Relaxed surfaces of CaMgNi4 (F-43m)

Miller indices refer to the conventional cell with roughly a = 7.0 Å. A slab's termination, or an adsorbate's site, needn't be the most stable one. Unless it was free, the lattice is the bulk crystal's, which may come from another functional.

A (111) slab (6 Ca, 6 Mg and 24 Ni atoms, net moment 9.9 μB), relaxed in r2SCAN with the first 14 atoms held:
36
Lattice="4.9117 0 0 0 8.5072 0 0 0 27.0511" pbc="T T F"
Ni 2.456 1.418 11.52
Ni 0 5.671 11.52
Ca 0 2.836 12.031
Ca 2.456 7.089 12.031
Ni 1.22 0.704 13.539
Ni 3.692 0.704 13.539
Ni 2.456 2.845 13.539
Ni 1.236 4.958 13.539
Ni 3.676 4.958 13.539
Ni 0 7.099 13.539
Mg 0 2.836 15.039
Mg 2.456 7.089 15.039
Ni 0 0 15.531
Ni 2.456 4.254 15.531
Ni 0 2.829 7.731
Ca 2.456 4.356 7.784
Ca 0 8.427 7.857
Ni 1.244 2.103 9.53
Ni 3.667 2.103 9.53
Ni 0 4.287 9.521
Ni 1.234 6.398 9.582
Ni 3.678 6.398 9.582
Ni 2.456 8.487 9.587
Mg 2.456 4.245 10.926
Mg 0 0.009 10.956
Ca 2.456 1.422 16.027
Ca 0 5.67 15.996
Ni 2.456 5.701 17.515
Ni 1.238 7.78 17.534
Ni 3.674 7.78 17.534
Ni 0 1.374 17.614
Ni 1.24 3.576 17.578
Ni 3.671 3.576 17.578
Mg 0 5.638 18.917
Mg 2.456 1.49 18.993
Ni 0 2.824 19.373

A (111) slab (3 Ca, 3 Mg and 12 Ni atoms, net moment 4.7 μB), relaxed in r2SCAN with the first 8 atoms held:
18
Lattice="4.9117 0 0 -2.4558 4.2536 0 0 0 26.54" pbc="T T F"
Ni 2.456 1.418 11.009
Ca 0 2.836 11.52
Ni 1.22 0.704 13.027
Ni 3.692 0.704 13.027
Ni 2.456 2.845 13.027
Mg 0 2.836 14.528
Ni 0 0 15.02
Ca 2.456 1.418 15.531
Ca 0 0 7.404
Ni -1.223 2.13 9.058
Ni 1.223 2.13 9.058
Ni 0 4.247 9.058
Mg 0 0 10.469
Ni 0 1.399 17.069
Ni -1.244 3.554 17.069
Ni 1.244 3.554 17.069
Mg 2.456 1.418 18.522
Ni 0 2.836 18.862

A (311) slab (5 Ca, 5 Mg and 20 Ni atoms, net moment 6.9 μB), relaxed in r2SCAN with the first 11 atoms held:
30
Lattice="4.9117 0 0 -2.4558 8.1451 0 0 0 24.708" pbc="T T F"
Ni 0 6.659 10.645
Ni 1.236 2.589 10.658
Ni 3.676 2.589 10.658
Mg 2.456 5.183 10.915
Ni 2.456 0.75 11.699
Ca 0 4.443 12.486
Ni 2.456 2.957 12.739
Ni -1.236 7.032 12.753
Ni 1.236 7.032 12.753
Mg 0 1.481 13.009
Ni 2.456 5.193 13.793
Ni 2.456 8.121 7.776
Ca 2.456 3.799 7.984
Mg 2.456 0.637 8.689
Ni 0 2.114 8.704
Ni -1.219 6.321 8.68
Ni 1.219 6.321 8.68
Ni 0 4.41 9.562
Ca 0 0.001 10.455
Ca 2.456 0.746 14.523
Ni 2.456 7.335 14.814
Ni 1.254 3.377 14.866
Ni 3.657 3.377 14.866
Mg 0 5.889 15.164
Ni 0 1.504 15.908
Ni -1.189 7.834 16.745
Ni 1.189 7.834 16.745
Ni 0 3.599 16.818
Ca 2.456 5.297 17.126
Mg 2.456 2.103 17.184

A (100) slab (6 Ca, 6 Mg and 24 Ni atoms, net moment 8.7 μB), relaxed in r2SCAN with the first 16 atoms held:
36
Lattice="4.9117 0 0 0 9.8233 0 0 0 25.4392" pbc="T T F"
Ni 1.236 2.456 10.983
Ni 3.676 2.456 10.983
Ni 1.236 7.367 10.983
Ni 3.676 7.367 10.983
Mg 2.456 0 11.857
Mg 2.456 4.912 11.857
Ni 0 1.22 12.731
Ni 0 3.692 12.731
Ni 0 6.132 12.731
Ni 0 8.603 12.731
Ca 2.456 2.456 13.593
Ca 2.456 7.367 13.593
Ni 1.22 0 14.456
Ni 3.692 0 14.456
Ni 1.22 4.912 14.456
Ni 3.692 4.912 14.456
Ni 1.234 4.913 7.683
Ni 3.678 4.913 7.683
Mg 0 2.593 8.302
Mg 0 7.228 8.306
Ni 2.456 3.576 9.207
Ni 2.456 6.234 9.219
Ni 2.456 1.195 9.362
Ni 2.456 8.621 9.36
Ca 0 -0.001 10.071
Ca 0 4.91 10.153
Mg 0 7.368 15.252
Mg 0 2.456 15.382
Ni 2.456 6.202 16.058
Ni 2.456 8.535 16.057
Ni 2.456 1.178 16.157
Ni 2.456 3.739 16.16
Ca 0 5.028 17.352
Ca 0 9.708 17.354
Ni 1.224 2.456 17.69
Ni 3.688 2.456 17.69

A (110) slab (5 Ca, 5 Mg and 20 Ni atoms, net moment 6.8 μB), relaxed in r2SCAN:
30
Lattice="4.9117 0 0 0 6.9461 0 0 0 27.2832" pbc="T T F"
Ni 0 2.758 7.728
Ca 0 6.787 8.313
Mg 2.456 1.912 8.693
Ni 1.258 4.307 8.923
Ni 3.654 4.307 8.923
Ni 0 2.543 9.984
Ni 2.456 6.112 9.952
Ni 1.224 0.835 11.122
Ni 3.688 0.835 11.122
Mg 0 5.273 11.109
Ca 2.456 3.457 11.276
Ni 0 2.585 12.438
Ni 2.456 6.083 12.398
Mg 2.456 1.67 13.642
Ni 1.208 4.341 13.642
Ni 3.704 4.341 13.642
Ca 0 6.932 13.642
Ni 0 2.585 14.845
Ni 2.456 6.083 14.885
Ca 2.456 3.457 16.007
Ni 1.224 0.835 16.161
Ni 3.688 0.835 16.161
Mg 0 5.273 16.174
Ni 0 2.543 17.3
Ni 2.456 6.112 17.331
Ni 1.258 4.307 18.361
Ni 3.654 4.307 18.361
Mg 2.456 1.912 18.591
Ca 0 6.787 18.971
Ni 0 2.758 19.555

A (331) slab (7 Ca, 7 Mg and 28 Ni atoms, net moment 9.9 μB), relaxed in r2SCAN with the first 16 atoms held:
42
Lattice="4.9117 0 0 2.4558 10.7047 0 0 0 25.9692" pbc="T T F"
Ca 2.456 3.944 10.89
Ni 1.236 1.403 11.489
Ni 3.676 1.403 11.489
Ni 2.456 6.765 11.478
Mg 2.456 9.578 12.085
Ni 4.912 3.388 12.291
Ca 4.912 7.888 12.483
Ni 2.456 0.004 13.072
Ni 3.692 5.347 13.082
Ni 6.132 5.347 13.082
Mg 2.456 2.817 13.679
Ni 2.456 7.332 13.884
Ca 4.912 1.127 14.077
Ni 4.912 3.947 14.666
Ni 3.676 9.291 14.676
Ni 6.148 9.291 14.676
Ni 4.912 2.536 7.628
Ca 4.911 6.833 7.559
Ni 1.237 4.319 8.44
Ni 3.674 4.319 8.44
Ni 4.912 9.623 8.514
Mg 2.456 1.857 8.608
Ca 2.456 10.626 9.013
Ni 2.456 6.23 9.168
Ni 4.912 2.801 9.906
Ni 3.695 8.146 9.917
Ni 6.128 8.147 9.917
Mg 4.912 5.671 10.448
Ni 4.912 10.192 10.725
Mg 4.912 6.854 15.317
Ni 2.456 0.504 15.499
Ca 2.456 5.077 15.576
Ni 1.225 2.55 16.269
Ni 3.687 2.55 16.269
Ni 2.456 7.903 16.253
Mg 4.912 0.236 16.947
Ni 4.912 4.486 17
Ni 2.456 1.187 17.693
Ni 3.665 6.356 17.669
Ni 6.158 6.356 17.669
Ca 4.912 8.953 17.67
Mg 2.456 3.904 18.289

A (210) slab (7 Ca, 7 Mg and 28 Ni atoms, net moment 9.7 μB), relaxed in r2SCAN with the first 15 atoms held:
42
Lattice="6.9461 0 0 -3.4731 7.766 0 0 0 25.5066" pbc="T T F"
Ni 4.336 1.167 11.012
Ni 2.61 5.055 11.002
Mg -1.737 3.883 11.393
Ni 2.61 2.711 11.784
Ni -2.61 6.599 11.774
Ca 0 1.553 12.17
Ni 2.61 0.396 12.555
Ni 0.863 4.274 12.565
Mg 1.737 6.989 12.946
Ni 4.336 1.939 13.327
Ni -0.863 5.817 13.337
Ca 3.473 4.66 13.723
Ni -0.863 3.502 14.109
Ni -2.61 7.38 14.119
Mg 1.737 2.33 14.499
Ca -0.013 0.134 7.371
Ni 0.785 2.826 8.087
Ni -0.845 6.62 8.167
Mg 1.606 5.429 8.371
Ca 3.68 3.048 8.549
Ni 4.344 0.253 8.812
Ni -0.787 4.345 8.839
Ni 6.082 1.92 9.494
Ni 4.307 5.847 9.461
Mg 1.766 0.844 9.824
Ni 2.64 7.352 10.181
Ni 0.931 3.495 10.265
Ca -0.018 6.231 10.723
Ni 6.114 1.196 14.938
Ni 0.822 4.98 14.877
Ca -0.012 7.722 15.183
Ni 4.43 2.723 15.648
Ni 2.629 6.625 15.688
Mg -1.898 5.465 16.316
Ni 0.86 0.394 16.388
Ni 2.588 4.294 16.386
Ni 2.684 1.863 17.008
Ni 0.828 5.913 17.023
Ca 0.17 3.154 17.287
Mg 5.169 0.655 17.546
Ni -0.813 7.413 17.749
Ni 4.208 3.338 17.824

A (211) slab (8 Ca, 8 Mg and 32 Ni atoms, net moment 11 μB), relaxed in r2SCAN with the first 18 atoms held:
48
Lattice="4.9117 0 0 0 12.0311 0 0 0 25.6495" pbc="T T F"
Ni 2.456 10.524 11.041
Ca 0 0 11.05
Ni 0 4.521 11.05
Mg 0 9.023 11.05
Ni 1.236 2.503 11.764
Ni 3.676 2.503 11.764
Ni 2.456 0.511 12.468
Mg 2.456 5.013 12.468
Ni 0 6.514 12.459
Ca 2.456 8.021 12.468
Ni 1.22 10.524 13.181
Ni 3.692 10.524 13.181
Mg 0 1.003 13.886
Ni 2.456 2.503 13.877
Ca 0 4.01 13.886
Ni 0 8.532 13.886
Ni 1.236 6.514 14.599
Ni 3.676 6.514 14.599
Ni 1.211 2.417 7.651
Ni 3.7 2.417 7.651
Ca 0 8.203 7.917
Mg 0 4.923 8.092
Ni 0 0.468 8.33
Ni 2.456 6.476 8.358
Ni 1.225 10.528 9.031
Ni 3.687 10.528 9.031
Mg 2.456 0.86 9.356
Ca 2.456 3.975 9.628
Ni 2.456 8.513 9.615
Ni 0 2.496 9.662
Ni 1.18 6.536 10.309
Ni 3.732 6.536 10.309
Ca 2.456 0.012 15.276
Mg 2.456 9 15.321
Ni 0 10.483 15.267
Ni 2.456 4.534 15.37
Ni 1.257 2.54 16.047
Ni 3.655 2.54 16.047
Mg 0 4.92 16.618
Ni 2.456 6.557 16.639
Ni 0 0.51 16.782
Ca 0 7.967 17.061
Ni 1.243 10.566 17.3
Ni 3.669 10.566 17.3
Ni 2.456 8.615 17.881
Ni 0 2.506 17.987
Mg 2.456 0.927 18.118
Ca 2.456 4.22 18.425
